Relaxed surfaces of YFeWO6 (Pna21)

Miller indices refer to the conventional cell with roughly a = 11.0 Å, b = 5.2 Å, c = 7.3 Å. A slab's termination, or an adsorbate's site, needn't be the most stable one. Unless it was free, the lattice is the bulk crystal's, which may come from another functional.

A (100) slab with OH added as an adsorbate (Fe8HO49W8Y8, net moment 3 μB), relaxed in r2SCAN+U with the first 22 atoms held:
74
Lattice="8.9869 0 0 -3.0356 8.4587 0 0 0 27.1226" pbc="T T F"
O 2.366 4.058 6.283
O 5.342 8.287 6.282
O 1.651 1.12 7.319
O 4.627 5.349 7.32
W 0.14 0.257 7.742
W 3.116 4.486 7.742
O 4.335 2.822 7.889
O -1.676 7.051 7.889
O 7.959 1.817 8.112
O 1.948 6.046 8.112
Fe 6.075 2.196 8.261
Fe 0.063 6.425 8.261
Y 3.055 1.335 9.091
Y 6.031 5.564 9.091
O 2.072 3.449 9.175
O 5.048 7.678 9.175
O 5.419 0.818 9.308
O -0.592 5.047 9.308
O 6.389 3.277 9.844
O 0.378 7.506 9.844
O 0.975 0.956 9.852
O 3.951 5.185 9.852
Y -0.142 2.95 9.981
Y 2.83 7.176 9.979
O 4.006 2.453 10.857
O -2.005 6.686 10.856
Fe 5.872 8.301 10.935
Fe 2.906 4.078 10.95
O 7.585 1.37 11.104
O 1.571 5.606 11.11
W 5.773 1.917 11.242
W -0.238 6.156 11.248
O 5.255 0.274 11.865
O 1.421 2.877 11.873
O -0.758 4.512 11.867
O 4.39 7.111 11.876
O 5.918 2.888 12.739
O 3.751 4.513 12.744
O 0.742 0.239 12.774
O -0.104 7.108 12.759
W 1.273 1.871 13.363
W 4.262 6.148 13.389
O 3.094 1.383 13.477
O 6.088 5.645 13.528
O -0.489 2.47 13.74
Fe 7.42 4.111 13.666
Fe 1.402 8.289 13.669
O 2.503 6.681 13.794
Y 4.363 2.961 14.618
O 5.471 0.966 14.741
Y -1.645 7.225 14.692
O 1.89 3.277 14.765
O -0.552 5.201 14.813
O 4.897 7.556 14.805
O 1.009 0.96 15.308
O 3.953 5.087 15.263
O 6.562 3.466 15.419
O 0.555 7.673 15.442
Y 7.565 1.349 15.5
Y 1.55 5.525 15.646
Fe 1.627 2.422 16.342
O 3.394 1.786 16.377
Fe 4.522 6.457 16.36
O 6.4 6.076 16.548
O -0.098 2.838 16.661
O 2.802 7.099 16.749
W 4.611 0.282 16.843
W -1.447 4.536 16.857
O 2.203 3.939 17.247
O 6.106 1.184 17.251
O 0.005 5.433 17.359
H 1.699 4.068 18.063
O 6.834 3.954 18.288
O 0.814 8.358 18.311

A (100) slab with OH added as an adsorbate (Fe8HO49W8Y8, net moment 1 μB), relaxed in r2SCAN+U with the first 22 atoms held:
74
Lattice="8.9869 0 0 -3.0356 8.4587 0 0 0 27.1226" pbc="T T F"
O 2.366 4.058 6.283
O 5.342 8.287 6.282
O 1.651 1.12 7.319
O 4.627 5.349 7.32
W 0.14 0.257 7.742
W 3.116 4.486 7.742
O 4.335 2.822 7.889
O -1.676 7.051 7.889
O 7.959 1.817 8.112
O 1.948 6.046 8.112
Fe 6.075 2.196 8.261
Fe 0.063 6.425 8.261
Y 3.055 1.335 9.091
Y 6.031 5.564 9.091
O 2.072 3.449 9.175
O 5.048 7.678 9.175
O 5.419 0.818 9.308
O -0.592 5.047 9.308
O 6.389 3.277 9.844
O 0.378 7.506 9.844
O 0.975 0.956 9.852
O 3.951 5.185 9.852
Y -0.15 2.945 9.966
Y 2.835 7.178 9.977
O 4.005 2.451 10.858
Fe 2.909 4.079 10.939
O -2.006 6.687 10.861
Fe 5.888 8.31 10.964
O 7.585 1.371 11.105
O 1.572 5.602 11.107
W 5.772 1.911 11.243
W -0.239 6.147 11.245
O 1.409 2.867 11.836
O 5.254 0.268 11.864
O -0.761 4.504 11.867
O 4.393 7.113 11.88
O 5.912 2.877 12.744
O 3.757 4.51 12.728
O 0.741 0.265 12.815
O -0.106 7.095 12.757
W 1.287 1.94 13.359
W 4.258 6.14 13.384
O 3.083 1.352 13.478
O 6.081 5.636 13.529
Fe 7.408 4.096 13.666
Fe 1.394 8.275 13.666
O -0.494 2.454 13.757
O 2.494 6.663 13.788
Y 4.333 2.942 14.609
O 5.455 0.951 14.742
O 1.894 3.297 14.672
Y -1.651 7.22 14.671
O -0.566 5.191 14.805
O 4.883 7.542 14.808
O 3.94 5.065 15.268
O 0.992 0.923 15.413
O 6.542 3.455 15.423
O 0.548 7.644 15.438
Y 7.535 1.327 15.507
Y 1.542 5.488 15.611
O 3.397 1.759 16.387
Fe 1.578 2.338 16.401
Fe 4.511 6.44 16.359
O 6.396 6.069 16.539
O -0.169 2.806 16.685
O 2.783 7.052 16.747
W 4.592 0.248 16.847
W -1.478 4.519 16.857
O 6.094 1.137 17.259
O 2.125 3.821 17.326
O 0.009 5.38 17.352
H 1.423 4.117 17.934
O 6.782 3.97 18.288
O 0.793 8.315 18.31

A (100) slab with O added as an adsorbate (Fe8O49W8Y8), relaxed in r2SCAN+U with the first 22 atoms held:
73
Lattice="8.9869 0 0 -3.0356 8.4587 0 0 0 27.1226" pbc="T T F"
O 2.366 4.058 6.283
O 5.342 8.287 6.282
O 1.651 1.12 7.319
O 4.627 5.349 7.32
W 0.14 0.257 7.742
W 3.116 4.486 7.742
O 4.335 2.822 7.889
O -1.676 7.051 7.889
O 7.959 1.817 8.112
O 1.948 6.046 8.112
Fe 6.075 2.196 8.261
Fe 0.063 6.425 8.261
Y 3.055 1.335 9.091
Y 6.031 5.564 9.091
O 2.072 3.449 9.175
O 5.048 7.678 9.175
O 5.419 0.818 9.308
O -0.592 5.047 9.308
O 6.389 3.277 9.844
O 0.378 7.506 9.844
O 0.975 0.956 9.852
O 3.951 5.185 9.852
Y -0.146 2.947 9.979
Y 2.832 7.174 9.972
O 4.006 2.447 10.861
Fe 2.91 4.075 10.944
O -2.012 6.685 10.864
Fe 5.886 8.311 10.956
O 7.585 1.366 11.102
O 1.57 5.6 11.102
W 5.771 1.902 11.241
W -0.238 6.15 11.24
O 5.252 0.268 11.868
O 1.432 2.876 11.883
O -0.76 4.508 11.866
O 4.365 7.1 11.876
O 5.933 2.873 12.743
O 3.733 4.484 12.737
O -0.105 7.112 12.741
O 0.743 0.293 12.779
W 1.296 1.937 13.402
W 4.214 6.133 13.377
O 3.096 1.346 13.536
O 6.036 5.608 13.524
Fe 7.402 4.112 13.666
Fe 1.4 8.272 13.698
O -0.465 2.504 13.774
O 2.438 6.607 13.789
Y 4.409 2.95 14.594
Y -1.684 7.222 14.604
O 5.536 0.919 14.722
O 1.93 3.234 14.814
O -0.585 5.234 14.763
O 4.805 7.519 14.755
O 3.906 5.028 15.299
O 0.916 0.831 15.35
Y 7.578 1.316 15.477
O 6.543 3.481 15.474
O 0.566 7.678 15.466
Y 1.464 5.457 15.599
Fe 4.484 6.439 16.336
Fe 1.903 2.029 16.389
O 3.74 1.825 16.479
O 6.359 6.194 16.489
O -0.402 2.936 16.771
O 2.735 6.916 16.781
W 4.733 0.176 16.885
W -1.582 4.628 16.916
O 6.309 0.941 17.281
O -0.04 5.415 17.333
O 0.796 2.911 17.566
O 0.889 8.337 18.346
O 6.63 4.222 18.371

A (100) slab with O added as an adsorbate (Fe8O49W8Y8), relaxed in r2SCAN+U with the first 22 atoms held:
73
Lattice="8.9869 0 0 -3.0356 8.4587 0 0 0 27.1226" pbc="T T F"
O 2.366 4.058 6.283
O 5.342 8.287 6.282
O 1.651 1.12 7.319
O 4.627 5.349 7.32
W 0.14 0.257 7.742
W 3.116 4.486 7.742
O 4.335 2.822 7.889
O -1.676 7.051 7.889
O 7.959 1.817 8.112
O 1.948 6.046 8.112
Fe 6.075 2.196 8.261
Fe 0.063 6.425 8.261
Y 3.055 1.335 9.091
Y 6.031 5.564 9.091
O 2.072 3.449 9.175
O 5.048 7.678 9.175
O 5.419 0.818 9.308
O -0.592 5.047 9.308
O 6.389 3.277 9.844
O 0.378 7.506 9.844
O 0.975 0.956 9.852
O 3.951 5.185 9.852
Y -0.149 2.946 9.968
Y 2.835 7.178 9.974
O 4.005 2.452 10.859
Fe 2.907 4.079 10.941
O -2.006 6.685 10.862
Fe 5.891 8.312 10.965
O 7.582 1.368 11.102
O 1.574 5.604 11.108
W 5.772 1.912 11.243
W -0.238 6.149 11.244
O 1.413 2.866 11.832
O 5.255 0.271 11.871
O -0.76 4.506 11.866
O 4.385 7.112 11.884
O 5.914 2.88 12.744
O 3.753 4.513 12.738
O 0.741 0.263 12.8
O -0.103 7.098 12.756
W 1.286 1.941 13.357
W 4.249 6.148 13.388
O 3.084 1.346 13.478
O 6.071 5.634 13.539
O -0.499 2.454 13.739
Fe 7.413 4.104 13.668
Fe 1.392 8.279 13.671
O 2.488 6.662 13.807
Y 4.331 2.953 14.595
O 1.89 3.295 14.648
Y -1.649 7.226 14.66
O 5.449 0.959 14.76
O -0.553 5.202 14.796
O 4.871 7.541 14.809
O 3.934 5.061 15.299
O 0.972 0.903 15.377
O 6.558 3.461 15.426
Y 7.545 1.347 15.495
O 0.549 7.669 15.453
Y 1.543 5.471 15.64
O 3.387 1.802 16.389
Fe 1.582 2.302 16.394
Fe 4.527 6.445 16.362
O 6.407 6.081 16.538
O -0.141 2.838 16.657
O 2.784 7.062 16.764
W 4.634 0.231 16.855
W -1.455 4.536 16.862
O 6.109 1.158 17.262
O 2.115 3.723 17.325
O 0.037 5.389 17.342
O 6.806 3.987 18.293
O 0.806 8.362 18.316

A (100) slab with O added as an adsorbate (Fe8O49W8Y8, net moment 4 μB), relaxed in r2SCAN+U with the first 22 atoms held:
73
Lattice="8.9869 0 0 -3.0356 8.4587 0 0 0 27.1226" pbc="T T F"
O 2.366 4.058 6.283
O 5.342 8.287 6.282
O 1.651 1.12 7.319
O 4.627 5.349 7.32
W 0.14 0.257 7.742
W 3.116 4.486 7.742
O 4.335 2.822 7.889
O -1.676 7.051 7.889
O 7.959 1.817 8.112
O 1.948 6.046 8.112
Fe 6.075 2.196 8.261
Fe 0.063 6.425 8.261
Y 3.055 1.335 9.091
Y 6.031 5.564 9.091
O 2.072 3.449 9.175
O 5.048 7.678 9.175
O 5.419 0.818 9.308
O -0.592 5.047 9.308
O 6.389 3.277 9.844
O 0.378 7.506 9.844
O 0.975 0.956 9.852
O 3.951 5.185 9.852
Y -0.149 2.945 9.982
Y 2.845 7.173 9.966
O 4.001 2.456 10.846
Fe 2.899 4.074 10.937
O -1.991 6.691 10.871
Fe 5.889 8.313 10.966
O 7.563 1.36 11.102
O 1.574 5.603 11.093
W 5.756 1.902 11.247
W -0.222 6.165 11.243
O 1.436 2.844 11.833
O 4.369 7.139 11.849
O 5.207 0.283 11.926
O -0.749 4.527 11.863
O 5.893 2.897 12.723
O 3.719 4.552 12.712
O -0.011 7.161 12.738
O 0.754 0.239 12.785
W 1.296 1.914 13.371
W 4.244 6.177 13.366
O 3.126 1.289 13.475
O 6.056 5.683 13.466
Fe 7.393 4.113 13.645
O -0.489 2.46 13.676
Fe 1.358 8.278 13.662
O 2.443 6.764 13.752
O 5.427 0.856 14.58
Y 4.315 2.971 14.582
O 1.924 3.299 14.592
O -0.575 5.22 14.739
Y -1.685 7.252 14.654
O 4.853 7.569 14.767
O 3.915 5.11 15.19
O 0.97 0.957 15.336
O 6.505 3.445 15.341
O 0.583 7.697 15.308
Y 7.609 1.363 15.444
Y 1.529 5.482 15.599
O 3.468 1.746 16.333
Fe 4.508 6.451 16.332
Fe 1.617 2.451 16.4
O 6.36 6.06 16.45
O -0.219 2.895 16.602
O 2.773 7.064 16.694
W 4.614 0.265 16.81
W -1.446 4.507 16.831
O 6.125 1.165 17.138
O 2.137 3.842 17.133
O -0.045 5.499 17.278
O 6.786 4.04 18.275
O 0.85 8.338 18.288

A (100) slab with O added as an adsorbate (Fe8O49W8Y8, net moment 2 μB), relaxed in r2SCAN+U with the first 22 atoms held:
73
Lattice="8.9869 0 0 -3.0356 8.4587 0 0 0 27.1226" pbc="T T F"
O 2.366 4.058 6.283
O 5.342 8.287 6.282
O 1.651 1.12 7.319
O 4.627 5.349 7.32
W 0.14 0.257 7.742
W 3.116 4.486 7.742
O 4.335 2.822 7.889
O -1.676 7.051 7.889
O 7.959 1.817 8.112
O 1.948 6.046 8.112
Fe 6.075 2.196 8.261
Fe 0.063 6.425 8.261
Y 3.055 1.335 9.091
Y 6.031 5.564 9.091
O 2.072 3.449 9.175
O 5.048 7.678 9.175
O 5.419 0.818 9.308
O -0.592 5.047 9.308
O 6.389 3.277 9.844
O 0.378 7.506 9.844
O 0.975 0.956 9.852
O 3.951 5.185 9.852
Y -0.148 2.945 9.968
Y 2.836 7.179 9.976
O 4.005 2.452 10.858
Fe 2.908 4.079 10.942
O -2.005 6.686 10.861
Fe 5.891 8.311 10.964
O 7.584 1.369 11.104
O 1.573 5.603 11.108
W 5.772 1.913 11.243
W -0.238 6.147 11.244
O 1.409 2.866 11.835
O 5.255 0.269 11.864
O -0.76 4.504 11.866
O 4.394 7.109 11.881
O 5.912 2.879 12.744
O 3.755 4.512 12.737
O 0.74 0.261 12.807
O -0.103 7.097 12.756
W 1.283 1.937 13.358
W 4.262 6.143 13.386
O 3.08 1.352 13.477
O 6.082 5.633 13.531
O -0.503 2.448 13.747
Fe 7.415 4.097 13.666
Fe 1.391 8.276 13.66
O 2.503 6.672 13.792
Y 4.323 2.943 14.61
O 5.442 0.957 14.739
O 1.881 3.302 14.658
Y -1.645 7.223 14.669
O -0.56 5.195 14.801
O 4.893 7.534 14.809
O 3.941 5.061 15.293
O 0.998 0.925 15.392
O 6.545 3.458 15.425
O 0.546 7.655 15.447
Y 7.522 1.31 15.488
Y 1.549 5.504 15.617
O 3.397 1.795 16.411
Fe 1.535 2.357 16.398
Fe 4.523 6.445 16.372
O 6.428 6.076 16.547
O -0.206 2.776 16.663
O 2.802 7.076 16.737
W 4.587 0.271 16.85
W -1.47 4.507 16.852
O 6.092 1.154 17.256
O 2.059 3.791 17.273
O 0.074 5.29 17.343
O 6.778 3.967 18.279
O 0.799 8.317 18.312

A (100) slab with O added as an adsorbate (Fe8O49W8Y8), relaxed in r2SCAN+U with the first 22 atoms held:
73
Lattice="8.9869 0 0 -3.0356 8.4587 0 0 0 27.1226" pbc="T T F"
O 2.366 4.058 6.283
O 5.342 8.287 6.282
O 1.651 1.12 7.319
O 4.627 5.349 7.32
W 0.14 0.257 7.742
W 3.116 4.486 7.742
O 4.335 2.822 7.889
O -1.676 7.051 7.889
O 7.959 1.817 8.112
O 1.948 6.046 8.112
Fe 6.075 2.196 8.261
Fe 0.063 6.425 8.261
Y 3.055 1.335 9.091
Y 6.031 5.564 9.091
O 2.072 3.449 9.175
O 5.048 7.678 9.175
O 5.419 0.818 9.308
O -0.592 5.047 9.308
O 6.389 3.277 9.844
O 0.378 7.506 9.844
O 0.975 0.956 9.852
O 3.951 5.185 9.852
Y -0.142 2.947 9.974
Y 2.836 7.174 9.975
O 4.014 2.452 10.873
Fe 2.896 4.08 10.945
O -2.01 6.688 10.853
Fe 5.892 8.306 10.961
O 7.579 1.367 11.1
O 1.575 5.607 11.11
W 5.781 1.92 11.243
W -0.247 6.133 11.241
O -0.767 4.498 11.828
O 5.263 0.283 11.871
O 1.393 2.863 11.852
O 4.406 7.088 11.884
O 5.974 2.929 12.742
O 3.773 4.479 12.719
O 0.677 0.276 12.801
O -0.129 7.089 12.756
O 3.055 1.34 13.444
W 1.28 1.922 13.384
W 4.244 6.116 13.386
O 6.129 5.556 13.513
Fe 1.372 8.233 13.65
O -0.572 2.546 13.724
Fe 7.338 4.07 13.677
O 2.49 6.618 13.745
Y 4.304 2.912 14.625
O 1.868 3.298 14.64
O -0.608 5.06 14.644
O 5.439 0.915 14.699
Y -1.684 7.223 14.683
O 4.885 7.491 14.76
O 3.942 5.042 15.236
O 0.929 0.951 15.306
O 6.463 3.428 15.438
O 0.53 7.581 15.394
Y 7.526 1.31 15.472
Y 1.569 5.45 15.643
O 3.404 1.693 16.363
Fe 1.574 2.409 16.422
Fe 4.533 6.397 16.354
O 6.383 6.011 16.471
O -0.28 2.816 16.676
O 2.806 7.03 16.689
W 4.587 0.227 16.821
W -1.486 4.41 16.903
O 6.097 1.109 17.226
O 2.09 3.792 17.177
O -0.063 5.426 17.215
O 0.82 8.258 18.288
O 6.791 4.038 18.392

A (100) slab with O added as an adsorbate (Fe8O49W8Y8, net moment 2 μB), relaxed in r2SCAN+U with the first 22 atoms held:
73
Lattice="8.9869 0 0 -3.0356 8.4587 0 0 0 27.1226" pbc="T T F"
O 2.366 4.058 6.283
O 5.342 8.287 6.282
O 1.651 1.12 7.319
O 4.627 5.349 7.32
W 0.14 0.257 7.742
W 3.116 4.486 7.742
O 4.335 2.822 7.889
O -1.676 7.051 7.889
O 7.959 1.817 8.112
O 1.948 6.046 8.112
Fe 6.075 2.196 8.261
Fe 0.063 6.425 8.261
Y 3.055 1.335 9.091
Y 6.031 5.564 9.091
O 2.072 3.449 9.175
O 5.048 7.678 9.175
O 5.419 0.818 9.308
O -0.592 5.047 9.308
O 6.389 3.277 9.844
O 0.378 7.506 9.844
O 0.975 0.956 9.852
O 3.951 5.185 9.852
Y -0.144 2.943 9.978
Y 2.84 7.178 9.974
O 3.999 2.454 10.851
Fe 2.905 4.071 10.94
O -1.995 6.687 10.874
Fe 5.884 8.312 10.966
O 7.585 1.374 11.108
O 1.567 5.596 11.1
W 5.764 1.901 11.234
W -0.23 6.153 11.247
O 5.244 0.263 11.828
O 1.435 2.823 11.857
O -0.756 4.518 11.871
O 4.365 7.13 11.878
O 5.88 2.874 12.737
O 3.708 4.542 12.723
O 0.748 0.214 12.8
O -0.036 7.132 12.763
W 1.252 1.892 13.386
W 4.244 6.158 13.389
O 3.133 1.252 13.489
O 6.046 5.658 13.485
O -0.51 2.434 13.684
Fe 7.362 4.088 13.657
Fe 1.328 8.253 13.668
O 2.419 6.752 13.765
O 5.412 0.819 14.599
Y 4.299 2.934 14.605
O 1.912 3.256 14.613
Y -1.693 7.209 14.72
O -0.599 5.169 14.772
O 4.835 7.534 14.801
O 3.886 5.085 15.2
O 0.956 0.93 15.34
O 6.479 3.402 15.352
Y 7.573 1.32 15.468
O 0.499 7.615 15.485
Y 1.494 5.456 15.652
O 3.438 1.708 16.372
Fe 1.599 2.411 16.417
Fe 4.479 6.407 16.369
O 6.334 6.011 16.481
O -0.249 2.841 16.622
O 2.751 7.011 16.753
W 4.554 0.209 16.873
W -1.476 4.445 16.863
O 6.091 1.11 17.132
O 2.106 3.805 17.154
O -0.077 5.419 17.341
O 6.732 3.969 18.292
O 0.841 8.329 18.384

A (100) slab with O added as an adsorbate (Fe8O49W8Y8), relaxed in r2SCAN+U with the first 22 atoms held:
73
Lattice="8.9869 0 0 -3.0356 8.4587 0 0 0 27.1226" pbc="T T F"
O 2.366 4.058 6.283
O 5.342 8.287 6.282
O 1.651 1.12 7.319
O 4.627 5.349 7.32
W 0.14 0.257 7.742
W 3.116 4.486 7.742
O 4.335 2.822 7.889
O -1.676 7.051 7.889
O 7.959 1.817 8.112
O 1.948 6.046 8.112
Fe 6.075 2.196 8.261
Fe 0.063 6.425 8.261
Y 3.055 1.335 9.091
Y 6.031 5.564 9.091
O 2.072 3.449 9.175
O 5.048 7.678 9.175
O 5.419 0.818 9.308
O -0.592 5.047 9.308
O 6.389 3.277 9.844
O 0.378 7.506 9.844
O 0.975 0.956 9.852
O 3.951 5.185 9.852
Y -0.148 2.947 9.982
Y 2.834 7.177 9.965
O 4.002 2.451 10.858
Fe 2.896 4.072 10.936
O -2.004 6.689 10.861
Fe 5.898 8.316 10.967
O 7.583 1.368 11.104
O 1.575 5.604 11.11
W 5.772 1.911 11.236
W -0.238 6.15 11.249
O 5.255 0.265 11.861
O 1.421 2.859 11.859
O -0.763 4.51 11.864
O 4.379 7.12 11.861
O 5.909 2.887 12.727
O 3.767 4.514 12.744
O 0.725 0.256 12.812
O -0.101 7.095 12.765
W 1.278 1.925 13.393
W 4.26 6.152 13.357
O 3.083 1.332 13.496
O 6.08 5.676 13.521
Fe 1.404 8.262 13.649
O -0.501 2.48 13.737
Fe 7.401 4.118 13.673
O 2.51 6.651 13.816
Y 4.343 2.933 14.586
O 5.462 0.949 14.721
O 1.904 3.313 14.667
Y -1.647 7.25 14.698
O -0.573 5.204 14.808
O 4.873 7.547 14.823
O 3.965 5.055 15.303
O 0.982 0.961 15.373
O 6.492 3.466 15.382
Y 7.555 1.329 15.475
O 0.607 7.648 15.464
Y 1.52 5.476 15.684
Fe 4.55 6.396 16.312
O 3.461 1.79 16.437
Fe 1.586 2.455 16.427
O 6.3 6.065 16.481
O -0.273 2.85 16.694
W 4.581 0.332 16.809
O 2.963 6.959 16.763
W -1.455 4.409 16.873
O 6.16 1.082 17.222
O 2.057 3.837 17.207
O -0.117 5.475 17.341
O 6.686 4.026 18.293
O 0.897 8.225 18.27

A (100) slab with O2H added as an adsorbate (Fe8HO50W8Y8, net moment 1 μB), relaxed in r2SCAN+U with the first 22 atoms held:
75
Lattice="8.9869 0 0 -3.0356 8.4587 0 0 0 27.1226" pbc="T T F"
O 2.366 4.058 6.283
O 5.342 8.287 6.282
O 1.651 1.12 7.319
O 4.627 5.349 7.32
W 0.14 0.257 7.742
W 3.116 4.486 7.742
O 4.335 2.822 7.889
O -1.676 7.051 7.889
O 7.959 1.817 8.112
O 1.948 6.046 8.112
Fe 6.075 2.196 8.261
Fe 0.063 6.425 8.261
Y 3.055 1.335 9.091
Y 6.031 5.564 9.091
O 2.072 3.449 9.175
O 5.048 7.678 9.175
O 5.419 0.818 9.308
O -0.592 5.047 9.308
O 6.389 3.277 9.844
O 0.378 7.506 9.844
O 0.975 0.956 9.852
O 3.951 5.185 9.852
Y -0.143 2.946 9.981
Y 2.835 7.176 9.97
O 4.005 2.45 10.857
Fe 2.908 4.076 10.948
O -2.008 6.683 10.86
Fe 5.892 8.313 10.959
O 7.583 1.369 11.105
O 1.571 5.599 11.102
W 5.771 1.911 11.241
W -0.239 6.142 11.237
O 5.254 0.267 11.865
O 1.43 2.885 11.892
O -0.762 4.499 11.857
O 4.387 7.101 11.867
O -0.102 7.101 12.745
O 0.765 0.283 12.764
O 5.905 2.862 12.752
O 3.729 4.495 12.753
W 1.294 1.926 13.404
W 4.246 6.139 13.37
O 3.106 1.362 13.503
O 6.059 5.602 13.502
O -0.487 2.462 13.741
Fe 7.393 4.079 13.659
Fe 1.385 8.292 13.656
O 2.475 6.665 13.759
Y 4.341 2.942 14.648
Y -1.667 7.178 14.628
O -0.547 5.19 14.747
O 5.468 0.922 14.796
O 1.904 3.217 14.845
O 4.859 7.508 14.765
O 0.921 0.818 15.297
O 3.895 5.045 15.305
O 6.547 3.448 15.418
O 0.561 7.668 15.432
Y 7.57 1.351 15.496
Y 1.525 5.532 15.53
Fe 4.56 6.426 16.344
O 3.505 1.789 16.465
Fe 1.564 2.105 16.471
O 6.424 6.035 16.472
O -0.161 2.906 16.621
O 2.808 7.044 16.722
W 4.687 0.254 16.822
W -1.382 4.496 16.852
O 6.179 1.112 17.282
O 0.097 5.41 17.296
O 1.244 1.259 18.113
O -1.637 8.387 18.204
O 6.852 4.046 18.306
O 0.85 8.304 18.302
H -0.624 8.257 18.377

A (100) slab with O2H added as an adsorbate (Fe8HO50W8Y8, net moment 3 μB), relaxed in r2SCAN+U with the first 22 atoms held:
75
Lattice="8.9869 0 0 -3.0356 8.4587 0 0 0 27.1226" pbc="T T F"
O 2.366 4.058 6.283
O 5.342 8.287 6.282
O 1.651 1.12 7.319
O 4.627 5.349 7.32
W 0.14 0.257 7.742
W 3.116 4.486 7.742
O 4.335 2.822 7.889
O -1.676 7.051 7.889
O 7.959 1.817 8.112
O 1.948 6.046 8.112
Fe 6.075 2.196 8.261
Fe 0.063 6.425 8.261
Y 3.055 1.335 9.091
Y 6.031 5.564 9.091
O 2.072 3.449 9.175
O 5.048 7.678 9.175
O 5.419 0.818 9.308
O -0.592 5.047 9.308
O 6.389 3.277 9.844
O 0.378 7.506 9.844
O 0.975 0.956 9.852
O 3.951 5.185 9.852
Y -0.142 2.95 9.979
Y 2.831 7.175 9.98
O 4.006 2.453 10.857
Fe 2.905 4.078 10.948
O -2.007 6.686 10.857
Fe 5.872 8.301 10.939
O 7.586 1.37 11.102
O 1.571 5.605 11.109
W 5.773 1.915 11.238
W -0.238 6.156 11.248
O 5.254 0.274 11.864
O 1.423 2.87 11.874
O -0.757 4.51 11.865
O 4.389 7.121 11.883
O 5.923 2.886 12.737
O 3.753 4.518 12.729
O 0.743 0.241 12.785
O -0.107 7.108 12.758
W 1.281 1.875 13.37
W 4.256 6.148 13.393
O 3.103 1.379 13.478
O 6.081 5.641 13.526
O -0.482 2.47 13.744
Fe 7.419 4.104 13.66
Fe 1.401 8.288 13.666
O 2.49 6.679 13.789
Y 4.377 2.957 14.596
Y -1.661 7.214 14.701
O 5.478 0.954 14.751
O 1.904 3.28 14.76
O -0.553 5.201 14.801
O 4.888 7.531 14.838
O 3.927 5.081 15.226
O 1.015 0.949 15.319
O 6.567 3.452 15.418
O 0.55 7.68 15.441
Y 7.585 1.342 15.502
Y 1.53 5.52 15.629
Fe 1.653 2.41 16.348
O 3.441 1.829 16.413
Fe 4.515 6.387 16.389
O 6.392 6.043 16.542
O -0.077 2.855 16.651
W 4.645 0.243 16.838
O 2.788 7.066 16.757
W -1.431 4.516 16.861
O 6.128 1.163 17.255
O 2.185 3.921 17.338
O -0.005 5.455 17.339
O 3.518 4.105 17.791
H 3.844 3.192 17.91
O 6.832 3.943 18.289
O 0.818 8.385 18.306

A (100) slab with O2H added as an adsorbate (Fe8HO50W8Y8, net moment 3 μB), relaxed in r2SCAN+U with the first 22 atoms held:
75
Lattice="8.9869 0 0 -3.0356 8.4587 0 0 0 27.1226" pbc="T T F"
O 2.366 4.058 6.283
O 5.342 8.287 6.282
O 1.651 1.12 7.319
O 4.627 5.349 7.32
W 0.14 0.257 7.742
W 3.116 4.486 7.742
O 4.335 2.822 7.889
O -1.676 7.051 7.889
O 7.959 1.817 8.112
O 1.948 6.046 8.112
Fe 6.075 2.196 8.261
Fe 0.063 6.425 8.261
Y 3.055 1.335 9.091
Y 6.031 5.564 9.091
O 2.072 3.449 9.175
O 5.048 7.678 9.175
O 5.419 0.818 9.308
O -0.592 5.047 9.308
O 6.389 3.277 9.844
O 0.378 7.506 9.844
O 0.975 0.956 9.852
O 3.951 5.185 9.852
Y -0.137 2.947 9.97
Y 2.831 7.174 9.98
O 4.004 2.456 10.861
O -2.006 6.679 10.855
Fe 5.878 8.303 10.942
Fe 2.923 4.087 10.97
O 7.584 1.376 11.104
O 1.57 5.596 11.104
W 5.772 1.913 11.236
W -0.242 6.138 11.239
O 5.245 0.271 11.854
O 1.419 2.868 11.879
O -0.753 4.489 11.859
O 4.4 7.13 11.872
O -0.113 7.091 12.75
O 0.761 0.266 12.753
O 5.909 2.861 12.751
O 3.736 4.505 12.782
W 1.28 1.899 13.375
W 4.274 6.172 13.393
O 3.092 1.375 13.52
O 6.083 5.584 13.464
Fe 7.396 4.053 13.648
Fe 1.382 8.29 13.647
O 2.471 6.678 13.72
O -0.483 2.431 13.777
Y 4.364 2.943 14.64
Y -1.7 7.139 14.653
O 5.461 0.941 14.752
O 1.903 3.271 14.806
O -0.561 5.149 14.77
O 4.867 7.44 14.803
O 3.931 5.098 15.249
O 0.934 0.797 15.322
O 6.562 3.403 15.434
O 0.554 7.659 15.424
Y 7.546 1.25 15.517
Y 1.543 5.554 15.481
Fe 1.584 2.177 16.361
O 6.369 5.965 16.419
O 3.472 1.787 16.513
Fe 4.513 6.257 16.488
O 2.862 7.025 16.616
W 4.633 0.244 16.835
O -0.183 2.789 16.751
W -1.363 4.42 16.844
O 0.094 5.367 17.245
O 6.149 1.086 17.284
O 4.234 5.101 17.774
O 6.858 4.129 18.346
O 0.874 8.203 18.286
O 4.771 5.801 18.869
H 5.617 5.304 18.985
